Relaxed structures: Hf3Si on amorphous HfO2

The learned potential PET-MAD made the oxide and the electrode by melting and quenching. DFT then relaxed the atoms toward forces of 0.1 eV/Å.

A periodic stack of oxide and electrode (Hf87O84Si15), relaxed in r2SCAN:
186
Lattice="10.5 0 0 0 10.5 0 0 0 25.569" pbc="T T T"
O 9.032 3.317 0.04
Hf 5.597 0.44 0.24
Hf 4.075 5.926 0.228
Hf 7.131 7.16 0.659
O 7.095 9.291 0.795
O 1.432 2.415 0.876
O 0.307 7.972 1.041
O 5.96 5.726 1.351
O 9.122 0.795 1.489
O 0.91 4.921 1.462
O 4.694 9.75 1.651
O 3.645 4.542 1.928
O 1.965 10.134 1.867
O 8.695 6.637 1.991
O 3.681 7.118 1.956
Hf 10.495 9.781 1.966
O 6.237 1.266 2.182
Hf 0.211 6.468 2.401
Hf 2.055 3.412 2.554
Hf 3.266 8.988 2.825
Hf 6.702 9.672 2.765
O 6.378 7.66 2.91
Hf 5.021 5.706 3.116
O 8.733 8.983 3.133
Hf 8.949 1.775 3.226
O 0.093 2.947 3.288
O 1.33 7.829 3.454
Hf 5.002 1.814 3.701
O 2.987 1.903 3.66
O 10.285 0.349 3.883
O 5.35 3.797 3.903
Hf 8.21 7.136 4.003
O 9.766 5.758 4.088
O 5.088 10.185 4.1
O 1.817 4.597 4.233
O 7.628 0.478 4.27
O 8.229 3.243 4.335
O 6.772 5.823 4.72
O 2.495 9.71 4.656
O 4.143 6.445 4.781
Hf 10.245 4.016 5.069
O 9.749 7.996 5.273
O 7.179 8.476 5.436
Hf 9.03 9.869 5.363
Hf 1.932 1.019 5.529
Hf 1.263 8.324 5.516
O 5.632 1.864 5.663
Hf 6.731 3.861 5.652
Hf 2.932 5.01 5.866
O 0.356 2.276 6.003
Hf 5.996 10.241 5.99
Hf 5.721 6.893 6.24
O 2.922 2.807 6.309
O 0.411 10.131 6.288
O 2.191 6.84 6.417
O 4.768 8.636 6.443
O 8.703 4.171 6.523
O 4.914 4.819 6.504
O 0.922 4.766 6.684
O 7.902 0.285 6.91
Hf 4.372 1.831 7.563
Hf 1.319 2.984 7.888
Hf 8.338 5.612 8.012
Hf 8.407 2.553 8.066
Hf 3.713 9.21 8.08
Hf 1.134 6.304 8.211
Hf 0.58 10.024 8.413
Hf 5.513 4.46 8.501
Si 9.463 7.96 8.745
Hf 7.929 10.182 8.99
Si 3.822 6.709 9.356
Si 10.1 4.294 9.643
Si 6.413 1.917 9.667
Hf 6.616 7.255 9.731
Hf 2.629 1.114 9.879
Hf 10.304 1.748 10.403
Hf 2.293 4.504 10.384
Hf 7.581 4.289 10.572
Hf 5.221 10.046 10.561
Hf 1.837 8.006 10.665
Si 4.959 5.254 11.038
Hf 9.502 6.544 11.056
Hf 4.618 2.596 11.515
Hf 9.877 9.526 11.476
Hf 7.758 1.39 12.199
Si 1.956 2.509 12.309
Hf 4.253 7.664 12.348
Hf 7.104 8.36 12.291
Hf 9.898 3.834 12.55
Si 1.158 5.833 12.534
Hf 2.522 10.279 12.51
Hf 6.666 5.144 13.174
Hf 3.561 4.784 13.312
Hf 5.498 10.44 13.652
Hf 0.014 1.168 13.813
Hf 1.2 8.03 13.922
Si 5.554 2.736 14.023
Hf 9.314 6.221 14.419
Hf 8.589 9.394 14.479
Hf 2.956 1.853 14.788
Hf 8.242 3.076 14.906
Hf 5.906 7.297 14.984
Hf 1.174 4.422 15.096
Si 3.23 6.649 15.378
Hf 3.449 9.443 15.568
Hf 4.897 4.5 16
Si 7.42 5.436 16.106
Si 6.377 9.559 16.182
Hf 0.523 9.834 16.319
Hf 5.339 1.416 16.509
Si 0.484 2.097 16.828
Hf 8.434 0.84 16.914
Si 2.762 3.249 16.987
Hf 0.931 6.708 17.034
Hf 8.392 7.85 17.092
Si 7.035 3.239 17.545
Hf 9.431 4.471 17.58
Hf 4.919 8.083 17.954
Si 2.354 8.689 18.048
Hf 2.765 0.804 18.267
O 4.809 1.308 18.578
O 0.597 5.511 18.807
O 8.483 0.331 18.9
Hf 4.547 3.411 18.926
O 8.026 7.759 19.065
Hf 1.537 3.699 19.45
O 5.734 9.357 19.369
Hf 10.394 0.637 19.512
Hf 6.579 0.709 19.533
O 5.42 6.833 19.501
O 3.217 4.917 19.63
O 8.711 5.112 19.593
Hf 9.74 6.854 19.821
O 3.088 2.306 20.034
O 10.258 2.647 20.084
O 1.882 0.167 20.284
O 10.336 8.876 20.338
O 5.588 4.317 20.519
Hf 7.473 3.909 20.553
Hf 6.687 8.086 20.636
O 7.568 1.977 20.905
Hf 1.838 8.658 20.921
Hf 4.332 5.901 20.958
O 5.324 0.902 21.261
O 7.44 9.869 21.361
Hf 3.401 0.894 21.491
O 2.639 6.878 21.54
O 1.432 3.774 21.592
O 8.404 7.414 21.633
O 10.105 0.632 21.66
O 0.168 6.306 21.662
O 3.459 9.417 21.93
O 5.371 7.443 22.113
Hf 10.32 2.574 22.176
Hf 9.353 9.279 22.284
O 7.776 4.73 22.432
O 3.755 4.713 22.525
Hf 6.899 0.984 22.721
O 0.908 8.954 22.726
Hf 1.757 5.434 22.793
O 5.872 2.744 23.116
O 2.873 1.639 23.238
O 8.512 2.373 23.232
Hf 9.197 6.179 23.19
O 10.275 4.326 23.347
Hf 4.317 8.475 23.616
O 8.417 10.408 23.704
Hf 4.094 3.26 23.891
O 5.504 10.154 23.898
O 9.444 8.058 23.965
O 0.473 1.982 24.156
Hf 7.31 3.819 24.319
O 2.905 7.014 24.328
O 0.527 6.194 24.444
Hf 0.984 8.229 24.649
O 2.461 4.336 24.665
O 2.745 9.529 24.697
O 7.894 5.816 24.822
O 5.317 4.442 24.936
Hf 9.148 1.23 25.026
Hf 2.081 0.901 25.122
O 7.048 1.671 25.099
O 5.365 7.41 25.075
Hf 0.462 3.947 25.28
O 0.254 10.252 25.432
O 4.006 1.663 25.517

A periodic stack of oxide and electrode (Hf87O84Si15), relaxed in r2SCAN:
186
Lattice="10.5 0 0 0 10.5 0 0 0 25.6938" pbc="T T T"
O 6.314 8.867 0.103
Hf 4.908 3.293 0.308
O 8.949 8.023 0.277
Hf 6.339 0.394 0.405
O 0.324 0.916 0.417
O 4.389 1.172 0.457
O 6.719 2.419 0.486
O 0.362 5.896 0.841
O 3.314 8.654 0.85
Hf 2.152 6.964 1.105
O 6.579 6.604 1.625
Hf 5.087 8.055 1.606
O 7.946 0.535 1.712
O 3.379 3.158 1.653
O 3.892 6.245 1.768
O 9.243 3.167 1.937
O 2.175 0.247 2.052
Hf 9.901 1.212 2.141
O 5.628 4.13 2.057
O 1.035 8.253 2.124
O 5.408 10.049 2.196
Hf 9.464 8.106 2.317
Hf 10.254 4.812 2.473
Hf 7.186 2.935 2.626
Hf 3.827 1.247 2.681
O 8.897 6.176 2.676
O 1.739 5.555 2.903
Hf 3.692 4.614 3.109
O 7.684 8.527 3.073
O 10.009 9.975 3.1
O 5.785 1.689 3.29
Hf 6.871 6.305 3.679
O 5.329 7.827 3.657
Hf 7.002 10.357 3.662
Hf 1.48 9.499 3.773
O 0.477 1.75 3.891
O 8.267 1.507 3.961
O 7.692 4.329 4.018
O 3.17 2.635 4.061
O 5.127 5.269 4.339
O 3.338 10.445 4.301
O 10.393 7.732 4.352
O 0.043 4.562 4.464
O 2.529 7.878 4.504
Hf 1.232 6.338 5.01
Hf 1.429 3.001 5.158
O 2.649 4.77 5.216
Hf 4.363 8.62 5.244
O 7.825 6.739 5.448
O 8.176 9.764 5.385
O 5.676 10.345 5.352
Hf 9.51 0.87 5.476
O 0.539 9.996 5.618
Hf 8.6 4.662 5.953
Hf 4.101 1.047 6.235
O 10.002 2.745 6.217
O 4.516 6.939 6.332
Hf 9.347 8.153 6.326
Hf 4.451 4.878 6.385
O 10.195 6.086 6.38
O 2.138 1.672 6.492
O 4.866 2.842 6.52
O 6.594 4.767 6.512
O 3.175 9.538 6.698
Hf 6.864 9.946 7.148
Hf 6.495 6.808 7.361
Hf 1.477 10.456 7.571
Hf 6.384 3.163 8.064
Hf 3.601 8.076 8.235
Si 9.316 10.346 8.239
Hf 9.415 2.706 8.281
Hf 10.471 5.834 8.418
Si 2.654 5.496 8.542
Si 4.951 0.499 8.813
Si 7.941 5.141 9.221
Hf 8.27 7.894 9.363
Hf 0.632 8.468 9.553
Hf 5.084 5.439 9.75
Hf 1.576 3.489 10.037
Hf 7.316 0.406 10.231
Hf 10.436 0.737 10.541
Hf 3.013 10.201 10.498
Hf 5.451 8.284 10.748
Hf 4.809 2.621 10.964
Hf 7.99 3.133 10.987
Hf 2.431 6.843 11.083
Hf 10.018 5.634 11.411
Hf 7.216 5.995 11.985
Hf 9.137 8.635 12.029
Si 10.382 2.861 12.255
Hf 2.406 1.737 12.445
Hf 1.099 9.7 12.781
Hf 1.898 4.469 12.927
Hf 4.502 5.929 12.871
Si 3.688 8.569 13.035
Hf 5.067 0.544 13.249
Hf 8.408 0.898 13.17
Si 6.388 3.428 13.211
Hf 6.624 8.576 13.58
Si 8.784 6.77 14.025
Hf 1.27 7.074 14.147
Hf 9.018 4.102 14.186
Hf 3.94 2.993 14.698
Hf 0.808 2.045 14.895
Hf 6.294 5.428 15.143
Hf 9.833 9.097 15.318
Hf 2.365 10.026 15.374
Hf 6.727 2.363 15.633
Si 0.899 4.781 15.573
Hf 4.549 8.166 15.725
Si 9.047 1.143 15.767
Si 3.618 5.604 15.838
Si 4.711 0.66 16.059
Si 7.2 7.678 16.086
Hf 9.421 6.313 16.614
Hf 7.064 10.127 16.643
Si 2.694 1.808 16.911
Hf 9.733 3.309 17.206
Hf 1.807 7.357 17.166
Si 7.34 4.397 17.346
Hf 4.787 3.563 17.634
Hf 0.412 0.589 17.664
Hf 1.91 4.197 18.128
Hf 5.831 6.513 18.193
O 6.971 10.35 18.658
O 9.276 1.897 18.819
O 2.15 6.155 18.946
Hf 7.188 1.888 18.975
O 5.059 2.37 19.383
O 4.715 5.011 19.431
Hf 3.059 1.488 19.573
O 4.699 7.699 19.623
Hf 8.148 5.053 19.694
O 7.176 6.861 19.817
O 1.04 0.621 19.866
O 1.976 3.239 19.979
Hf 5.609 9.578 19.987
O 3.857 10.266 20.048
O 10.1 4.505 20.191
Hf 0.056 2.459 20.369
O 7.279 3.447 20.48
Hf 3.53 6.394 20.495
O 9.656 7.691 20.629
O 6.543 0.773 20.914
Hf 10.237 9.741 20.903
O 9.269 0.997 21.231
Hf 5.228 3.457 21.166
Hf 0.178 6.068 21.437
O 1.83 7.209 21.381
O 3.704 2.154 21.647
Hf 7.793 7.542 21.66
O 6.071 8.71 21.777
O 3.612 4.722 21.894
O 8.584 5.617 21.936
O 8.636 9.329 22.204
O 0.737 2.26 22.317
O 6.017 5.309 22.261
O 0.809 9.542 22.485
Hf 7.601 1.045 22.596
O 3.989 7.33 22.614
O 6.258 2.739 22.811
O 1.077 4.811 22.768
Hf 2.469 3.091 22.883
O 8.744 2.698 23.309
Hf 7.553 4.306 23.298
O 10.439 7.135 23.311
Hf 2.093 8.115 23.296
Hf 4.527 5.594 23.648
O 7.515 7.722 23.717
Hf 5.375 8.79 23.728
O 6.297 0.145 23.993
O 3.481 9.477 24.04
O 9.025 0.307 24.229
Hf 10.479 1.806 24.215
Hf 9.538 8.879 24.158
O 2.089 1.486 24.292
O 3.667 3.904 24.436
Hf 0.258 5.416 24.584
O 8.676 5.369 24.728
O 2.212 6.519 24.719
O 6.162 4.798 24.836
O 5.177 7.063 24.895
O 0.339 3.531 25.042
O 0.988 9.027 24.962
Hf 7.256 6.702 25.461
Hf 2.294 10.462 25.663

A periodic stack of oxide and electrode (Hf87O84Si15), relaxed in r2SCAN:
186
Lattice="10.5 0 0 0 10.5 0 0 0 26.4148" pbc="T T T"
O 0.719 0.436 0.027
O 7.458 2.718 0.454
Hf 0.792 4.238 0.528
Hf 5.541 9.347 0.706
O 9.568 5.469 0.842
O 6.817 5.363 1.107
Hf 10.318 7.527 1.105
O 4.264 2.546 1.22
O 9.982 2.789 1.247
O 1.53 6.075 1.325
O 3.654 10.269 1.323
O 6.955 7.879 1.374
O 9.365 9.375 1.443
Hf 10.114 0.77 1.632
Hf 6.131 1.702 1.641
O 4.126 6.047 1.57
O 1.522 8.773 1.61
Hf 8.324 4.071 1.81
O 6.821 10.342 1.996
O 2.079 3.724 2.117
Hf 5.864 6.574 2.607
O 4.795 8.417 2.563
O 1.311 0.831 2.684
Hf 2.982 9.102 2.949
Hf 3.109 2.096 2.988
O 7.687 2.369 2.95
O 9.481 7.374 3.06
Hf 8.028 9.136 3.079
Hf 2.896 5.383 3.156
O 4.965 1.323 3.33
O 9.637 4.559 3.432
O 7.01 4.949 3.459
O 9.448 0.256 3.6
O 2.327 7.314 3.751
O 7.135 7.565 4.011
O 3.95 3.686 4.058
O 4.731 6.061 4.268
O 3.038 0.043 4.377
Hf 8.522 6.069 4.43
O 7.092 10.378 4.634
Hf 0.76 0.504 4.68
O 1.668 2.433 4.662
Hf 8.034 1.648 4.801
O 1.762 5.076 4.886
Hf 5.991 4.232 5.117
O 0.768 9.094 5.239
Hf 5.05 0.432 5.25
Hf 10.396 3.82 5.269
O 6.197 2.281 5.38
O 8.32 3.78 5.494
Hf 1.227 7.16 5.484
O 9.921 1.754 5.594
O 10.016 6 5.742
O 5.248 8.972 5.96
Hf 2.859 3.557 6.075
O 6.91 5.87 6.096
O 3.833 1.795 6.314
Hf 5.016 6.999 6.349
O 4.543 4.74 6.513
O 2.93 7.224 6.526
O 0.978 3.62 6.982
Hf 6.195 9.553 7.801
Hf 7.549 5.687 8.162
Hf 4.438 1.639 8.292
Hf 4.309 4.739 8.635
Hf 2.639 7.316 8.566
Si 8.451 8.148 8.776
Hf 7.687 1.463 8.902
Hf 1.385 3.79 8.949
Si 3.901 9.585 9.122
Hf 5.486 7.323 9.556
Si 9.002 4.118 10.046
Hf 0.157 6.582 9.996
Si 10.214 1.713 10.091
Hf 2.112 0.382 10.391
Si 7.236 9.556 10.39
Hf 6.367 3.592 10.5
Si 2.623 5.565 10.837
Hf 9.879 9.504 10.793
Hf 5.185 0.641 11.006
Hf 3.371 2.98 11.149
Hf 8.039 6.758 11.149
Hf 3.059 8.141 11.607
Hf 8.048 1.437 11.809
Hf 0.48 4.158 11.969
Hf 5.249 5.916 12.212
Hf 0.361 1.331 12.661
Hf 6.077 8.881 12.801
Si 1.04 9.321 12.965
Hf 8.149 4.293 13.249
Hf 10.383 6.736 13.169
Hf 5.272 3.199 13.327
Hf 3.449 0.207 13.415
Si 2.343 2.72 13.717
Si 7.563 6.912 13.79
Hf 2.788 5.365 13.913
Hf 9.022 9.476 13.995
Si 4.102 7.718 14.32
Hf 6.517 0.78 14.475
Si 9.054 1.784 14.501
Hf 0.266 3.858 15.25
Hf 1.568 8.112 15.346
Hf 1.143 0.688 15.4
Hf 5.563 5.509 15.372
Hf 3.932 2.356 15.846
Hf 8.789 6.088 15.963
Hf 6.825 8.549 16.013
Hf 7.348 3.282 16.085
Hf 4.059 9.779 16.112
Si 9.666 8.739 16.646
Si 3.025 4.723 16.75
Hf 9.028 0.861 17.022
Si 6.205 0.779 17.124
Hf 3.788 7.244 17.497
Hf 0.841 6.058 17.677
Hf 1.484 2.654 18.059
Hf 9.302 3.95 18.15
Hf 6.702 5.865 18.064
Hf 1.228 9.889 18.078
Si 3.628 0.882 18.205
Hf 5.291 3.236 18.44
O 3.76 7.483 19.568
O 0.62 6.476 19.713
O 3.783 3.802 19.789
O 0.423 9.629 20.008
O 6.524 6.284 20.111
O 6.374 2.496 20.248
O 9.255 4.137 20.271
O 1.417 2.634 20.357
Hf 3.456 1.957 20.504
Hf 4.327 5.634 20.494
O 8.598 8.143 20.596
Hf 7.227 4.271 20.664
Hf 0.749 4.603 20.677
Hf 0.166 0.947 20.867
O 5.841 9.692 20.906
Hf 10.464 7.874 20.982
Hf 3.63 8.937 21.089
O 2.506 0.207 21.235
O 8.743 0.961 21.227
Hf 6.786 7.97 21.185
O 2.545 5.192 21.639
Hf 6.697 1.032 21.679
O 5.408 4.678 21.922
O 4.762 7.319 21.936
O 1.901 8.185 21.892
O 4.614 1.391 22.067
O 7.924 5.137 22.424
O 0.035 6.374 22.496
O 0.505 3.841 22.654
O 0.836 1.179 22.902
O 7.023 2.668 23.004
O 9.859 8.821 23.149
O 4.086 9.479 23.106
Hf 2.955 0.72 23.245
O 7.008 7.924 23.151
O 7.058 0.172 23.559
O 3.11 2.897 23.612
Hf 2.164 4.644 23.582
Hf 6.313 4.538 23.674
Hf 9.521 4.818 23.651
Hf 1.106 7.835 23.771
Hf 4.963 7.878 23.949
O 2.926 6.677 24.108
O 1.761 9.683 24.234
Hf 8.28 9.168 24.32
O 9.189 2.863 24.499
Hf 0.089 1.494 24.717
Hf 7.287 1.789 24.911
O 7.928 5.101 24.921
O 0.584 5.304 24.916
O 5.539 6.101 24.861
O 5.562 3.144 25
O 8.892 0.403 25.297
O 3.322 0.808 25.274
O 6.444 8.548 25.408
O 1.357 2.782 25.617
Hf 3.744 2.722 25.683
O 2.975 4.626 25.747
O 9 7.725 25.733
O 1.289 7.802 25.849
O 3.985 8.32 25.947
Hf 7.276 6.615 26.045
O 5.955 0.682 26.229
Hf 2.289 9.716 26.247
Hf 2.976 6.523 26.314

A periodic stack of oxide and electrode (Hf87O84Si15), relaxed in r2SCAN:
186
Lattice="10.5 0 0 0 10.5 0 0 0 26.1444" pbc="T T T"
O 4.654 0.52 0.152
O 8.769 8.582 0.152
Hf 3.148 2.013 0.473
Hf 3.4 7.399 0.647
Hf 7.248 7.306 0.659
O 1.276 1.199 0.892
O 7.146 0.01 1.11
O 4.177 5.564 1.113
O 9.189 6.274 1.065
O 9.113 3.038 1.172
O 1.609 6.537 1.244
O 5.39 8.027 1.27
O 0.404 9.417 1.45
O 3.027 9.194 1.524
O 6.819 5.437 1.576
O 5.394 3.197 1.743
Hf 7.235 2.086 1.773
Hf 5.056 10.044 1.894
O 2.657 3.393 2.007
Hf 8.978 9.648 2.042
Hf 8.929 4.758 2.335
O 3.461 1.005 2.387
O 7.832 8.107 2.686
Hf 1.728 10.396 2.667
Hf 2.324 5.27 2.771
Hf 5.322 5.596 3.019
O 3.645 6.88 3.035
O 8.669 0.887 3.061
O 5.901 1.128 3.121
O 0.276 4.48 3.15
O 7.811 3.274 3.275
Hf 4.147 2.861 3.424
O 4.931 9.299 3.787
O 8.046 5.625 3.949
O 10.103 9.517 3.89
O 1.356 1.374 4.197
O 5.545 4.072 4.424
O 2.253 9.365 4.409
O 5.603 6.899 4.643
Hf 7.512 7.499 4.624
Hf 0.729 3.244 4.721
O 2.544 4.182 4.69
O 1.786 6.778 4.696
Hf 3.782 7.856 4.827
Hf 5.705 0.253 5.04
Hf 9 0.495 5.032
O 7.482 9.59 5.039
O 4.066 1.561 5.06
Hf 7.382 3.907 5.202
Hf 0.581 8.289 5.295
O 7.138 1.722 5.543
O 9.586 2.397 5.611
O 9.275 7.52 5.586
Hf 2.53 0.567 5.859
O 0.048 4.748 6.059
O 4.117 9.647 6.154
O 0.517 10.112 6.333
O 7.509 5.693 6.377
Hf 2.025 5.434 6.574
O 3.597 6.778 6.61
O 0.819 7.18 7.109
Hf 9.43 6.115 7.163
Si 2.029 2.633 7.594
Hf 6.838 1.836 7.651
Hf 9.775 3.12 7.715
Hf 4.91 9.844 8.027
Hf 7.12 4.723 8.226
Hf 0.657 10.37 8.403
Si 6.453 7.86 8.637
Hf 4.034 6.734 8.653
Hf 4.658 3.595 9.305
Hf 0.825 7.187 9.271
Hf 8.072 9.983 9.304
Si 8.574 7.265 9.544
Hf 1.897 4.42 9.63
Hf 3.003 1.176 9.688
Si 2.716 9.023 9.775
Si 5.798 0.924 9.957
Hf 9.986 1.682 10.468
Hf 9.479 4.955 10.465
Hf 6.211 5.997 10.741
Hf 7.215 2.995 10.799
Hf 5.243 9.058 11.04
Hf 10.468 9.282 11.439
Hf 2.881 6.944 11.47
Hf 7.734 0.416 12.171
Hf 4.688 1.62 12.239
Hf 8.313 7.564 12.264
Hf 1.623 2.783 12.365
Hf 2.601 10.233 12.37
Hf 4.218 4.455 12.603
Si 9.396 3.063 12.68
Hf 0.474 5.835 13.172
Hf 7.368 4.766 13.329
Hf 5.507 7.196 13.319
Hf 10.357 0.569 14.074
Si 4.787 10.069 14.117
Si 3.062 6.469 14.162
Si 10.079 8.201 14.352
Hf 7.483 9.435 14.623
Hf 6.387 1.957 14.72
Si 2.243 4.224 14.694
Hf 2.991 1.624 14.936
Hf 2.15 9.018 15.007
Hf 10.154 3.568 15.202
Hf 4.91 4.763 15.638
Hf 8.265 6.55 15.639
Hf 4.918 7.799 15.933
Si 7.597 3.959 15.995
Hf 1.268 6.369 16.133
Si 0.876 0.858 16.616
Hf 8.538 0.984 16.75
Hf 5.11 10.372 16.893
Si 4.68 2.47 16.963
Hf 10.103 8.858 16.988
Si 7.426 8.796 17.193
Hf 2.307 3.784 17.462
Si 3.626 6.142 17.6
Hf 2.592 8.648 18.164
Hf 2.908 1.149 18.484
O 8.8 1.582 18.668
Hf 5.628 7.661 18.812
O 0.437 8.81 19.087
Hf 10.388 0.455 19.444
O 3.601 8.139 20.031
Hf 7.423 1.815 20.137
O 1.495 5.669 20.053
O 7.103 3.715 20.213
O 5.684 6.075 20.181
O 6.179 9.021 20.238
Hf 0.01 7.066 20.258
O 5.552 1.157 20.367
Hf 3.628 5.978 20.359
O 3.295 3.97 20.492
O 8.492 7.383 20.51
O 3.029 0.847 20.572
O 8.641 10.444 20.701
Hf 1.092 3.824 20.945
O 10.153 2.407 21.02
Hf 4.438 9.8 21.026
Hf 7.537 5.461 21.082
O 9.668 5.194 21.163
O 0.617 0.101 21.433
Hf 4.326 2.465 21.401
Hf 7.545 8.79 21.681
O 0.803 7.625 21.894
O 7.625 1.749 22.132
Hf 9.517 0.971 22.429
O 3.637 6.502 22.392
O 6.926 6.948 22.442
O 2.476 2.662 22.483
O 2.938 9.262 22.566
Hf 2.12 0.629 22.693
O 4.291 0.821 22.727
O 5.592 9.084 22.693
O 5.281 3.384 22.813
O 1.114 4.622 22.807
O 7.719 4.532 22.888
Hf 2.149 7.536 23.333
O 8.552 9.766 23.272
Hf 9.667 4.863 23.401
Hf 6.95 2.762 23.742
O 0.443 0.764 23.927
Hf 5.524 7.065 23.874
O 9.204 2.651 23.956
O 9.711 6.679 24.037
Hf 2.855 4.231 24.107
O 6.457 0.823 24.391
Hf 4.686 10.163 24.391
O 4.557 5.396 24.502
O 2.689 0.311 24.81
O 2.039 5.983 24.809
O 3.891 8.128 24.841
O 1.133 8.329 25.059
O 6.399 8.65 25.083
Hf 7.83 10.06 25.148
O 1.736 3.047 25.34
O 6.728 6.119 25.273
O 4.183 3.167 25.357
O 10.201 4.603 25.389
Hf 10.263 2.599 25.734
Hf 0.868 10.192 25.664
O 6.978 3.093 25.773
Hf 0.146 6.575 25.823
O 9.448 0.587 25.968
Hf 5.568 4.53 26.13

A periodic stack of oxide and electrode (Hf87O84Si15), relaxed in r2SCAN:
186
Lattice="10.5 0 0 0 10.5 0 0 0 26.2153" pbc="T T T"
Hf 2.27 5.275 0.011
Hf 4.634 0.215 0.074
Hf 6.067 4.522 0.134
Hf 1.289 1.645 0.332
O 7.842 5.686 0.649
Hf 7.762 1.564 0.739
O 9.788 2.254 0.748
Hf 0.148 8.708 0.803
O 5.797 2.689 1.022
O 1.367 10.282 1.235
O 6.362 0.259 1.431
O 9.144 10.062 1.549
O 10.261 4.702 1.622
O 4.04 9.681 1.78
O 2.26 5.477 1.932
O 7.018 7.873 1.939
O 1.38 2.378 2.241
O 5.929 5.004 2.217
O 1.39 7.858 2.164
O 7.9 2.696 2.45
O 9.541 7.26 2.35
Hf 7.631 5.983 2.695
Hf 9.909 3.083 2.776
O 4.114 1.628 2.913
Hf 0.645 5.962 3.006
Hf 8.498 8.921 2.994
Hf 2.4 9.413 2.986
Hf 5.659 3.111 3.058
Hf 5.394 0.018 3.256
O 9.045 4.919 3.705
Hf 2.446 2.427 3.948
O 1.55 0.448 4.019
O 1.043 3.979 4.114
O 7.062 9.732 4.074
O 4.056 3.715 4.244
O 6.263 1.624 4.356
O 9.461 1.88 4.432
O 7.739 7.162 4.437
O 4.011 9.636 4.354
O 1.991 8.19 4.682
O 9.767 9.241 4.651
O 6.725 4.168 4.826
O 4.551 6.671 4.75
O 0.252 6.074 5.233
Hf 0.068 0.495 5.405
Hf 7.755 2.377 5.521
Hf 4.871 5.006 5.648
Hf 8.593 5.722 5.696
Hf 3.856 8.159 5.792
Hf 7.716 8.942 5.907
O 1.553 2.133 5.966
O 9.24 3.804 6.186
Hf 0.645 7.863 6.186
O 8.368 0.403 6.341
O 5.755 8.848 6.279
Hf 1.038 4.209 6.37
O 2.991 4.787 6.488
O 9.114 7.613 6.619
O 0.911 9.918 6.93
O 2.413 7.492 7.173
O 7.282 2.482 7.504
Si 6.545 5.684 7.749
Hf 1.726 1.122 8.006
Hf 8.752 3.989 8.289
Hf 3.524 5.887 8.331
Hf 5.794 8.283 8.263
Hf 7.669 0.552 8.431
Si 0.374 5.735 8.533
Hf 8.841 7.644 8.738
Hf 1.713 8.556 8.978
Hf 5.993 3.312 9.193
Hf 4.373 0.134 9.258
Si 3.442 2.677 9.539
Hf 0.79 3.176 9.845
Hf 6.652 6.286 10.395
Si 8.325 2.278 10.521
Si 1.87 6.043 10.475
Hf 9.882 10.359 10.662
Hf 9.557 5.199 10.896
Hf 3.982 8.015 10.882
Hf 6.726 9.485 10.885
Hf 2.224 0.558 11.038
Hf 4.18 4.703 11.336
Si 8.751 7.737 11.454
Hf 5.145 1.653 11.731
Hf 6.955 4.026 12.247
Hf 0.952 7.936 12.235
Hf 1.464 4.305 12.669
Hf 9.469 2.538 12.956
Hf 6.177 7.424 13.245
Si 3.426 6.89 13.326
Si 6.638 10.43 13.466
Hf 0.838 0.275 13.64
Hf 9.149 5.89 13.608
Hf 3.935 9.662 13.59
Hf 8.933 9.069 13.658
Si 3.09 1.842 13.75
Hf 3.805 4.403 14.413
Hf 5.905 2.197 14.682
Si 6.41 5.108 14.748
Hf 1.508 6.406 15.135
Hf 0.987 3.027 15.445
Hf 8.925 0.898 15.513
Hf 8.531 3.9 15.843
Hf 4.587 7.083 15.921
Hf 7.875 7.163 15.895
Hf 2.674 0.221 16.136
Hf 0.082 8.819 16.106
Hf 6.318 9.636 16.052
Si 2.978 4.873 16.911
Si 4.895 1.399 17.1
Hf 5.59 4.127 17.126
Si 10.005 5.952 17.063
Si 2.445 8.16 17.143
Si 0.366 1.101 17.497
Hf 7.35 1.704 17.924
Hf 2.636 2.467 18.139
Hf 8.753 9.625 18.16
Hf 10.134 3.671 18.459
Hf 4.477 9.533 18.485
O 6.136 5.156 18.737
Hf 6.661 7.114 18.727
Hf 1.702 6.175 18.924
Hf 1.306 9.484 19.189
O 5.084 7.803 19.647
O 8.213 8.078 19.556
O 3.323 2.017 20.029
O 6.994 2.073 20.009
O 0.734 7.642 20.087
O 3.085 9.467 20.116
O 9.877 9.971 20.068
Hf 7.054 4.195 20.239
O 9.243 4.257 20.261
O 5.482 10.241 20.416
Hf 8.181 0.567 20.819
O 2.656 5.687 20.804
Hf 5.121 1.617 21.042
O 5.155 3.693 20.969
O 6.833 6.103 20.957
Hf 9.54 8.163 21.107
Hf 3.013 3.659 21.19
Hf 4.472 8.647 21.341
O 9.291 1.751 21.91
O 1.064 3.39 21.924
O 8.097 9.463 22.045
O 1.47 0.295 22.18
Hf 9.779 4.549 22.237
O 8.994 6.514 22.178
O 7.712 4.059 22.326
O 6.746 1.2 22.459
O 3.854 1.992 22.59
O 4.932 6.797 22.735
O 2.91 8.254 22.713
Hf 2.642 6.181 22.82
Hf 0.464 1.76 22.912
Hf 6.925 6.008 22.918
O 0.053 8.599 22.88
O 5.236 9.431 23.031
O 0.721 5.82 23.105
O 3.286 4.358 23.192
Hf 7.026 9.941 23.727
Hf 7.551 2.586 23.833
Hf 1.702 9.585 23.766
O 7.325 7.804 23.902
O 9.652 3.213 23.952
O 5.969 3.963 24.176
Hf 9.938 7.164 24.218
Hf 4.203 2.86 24.405
O 8.655 5.509 24.373
Hf 4.556 7.941 24.457
O 0.845 0.801 24.695
O 5.626 1.38 24.827
O 3.002 6.653 24.848
O 8.11 0.805 24.868
O 3.431 9.572 25.048
O 0.916 8.455 25.226
O 5.66 6.47 25.516
O 5.964 9.176 25.552
O 1.23 3.603 25.718
O 7.763 3.318 25.802
O 0.334 6.052 25.75
O 9.027 8.188 25.786
O 3.242 1.678 25.897
Hf 9.683 4.337 25.852
O 4.029 4.295 25.953
Hf 7.202 7.6 26.178
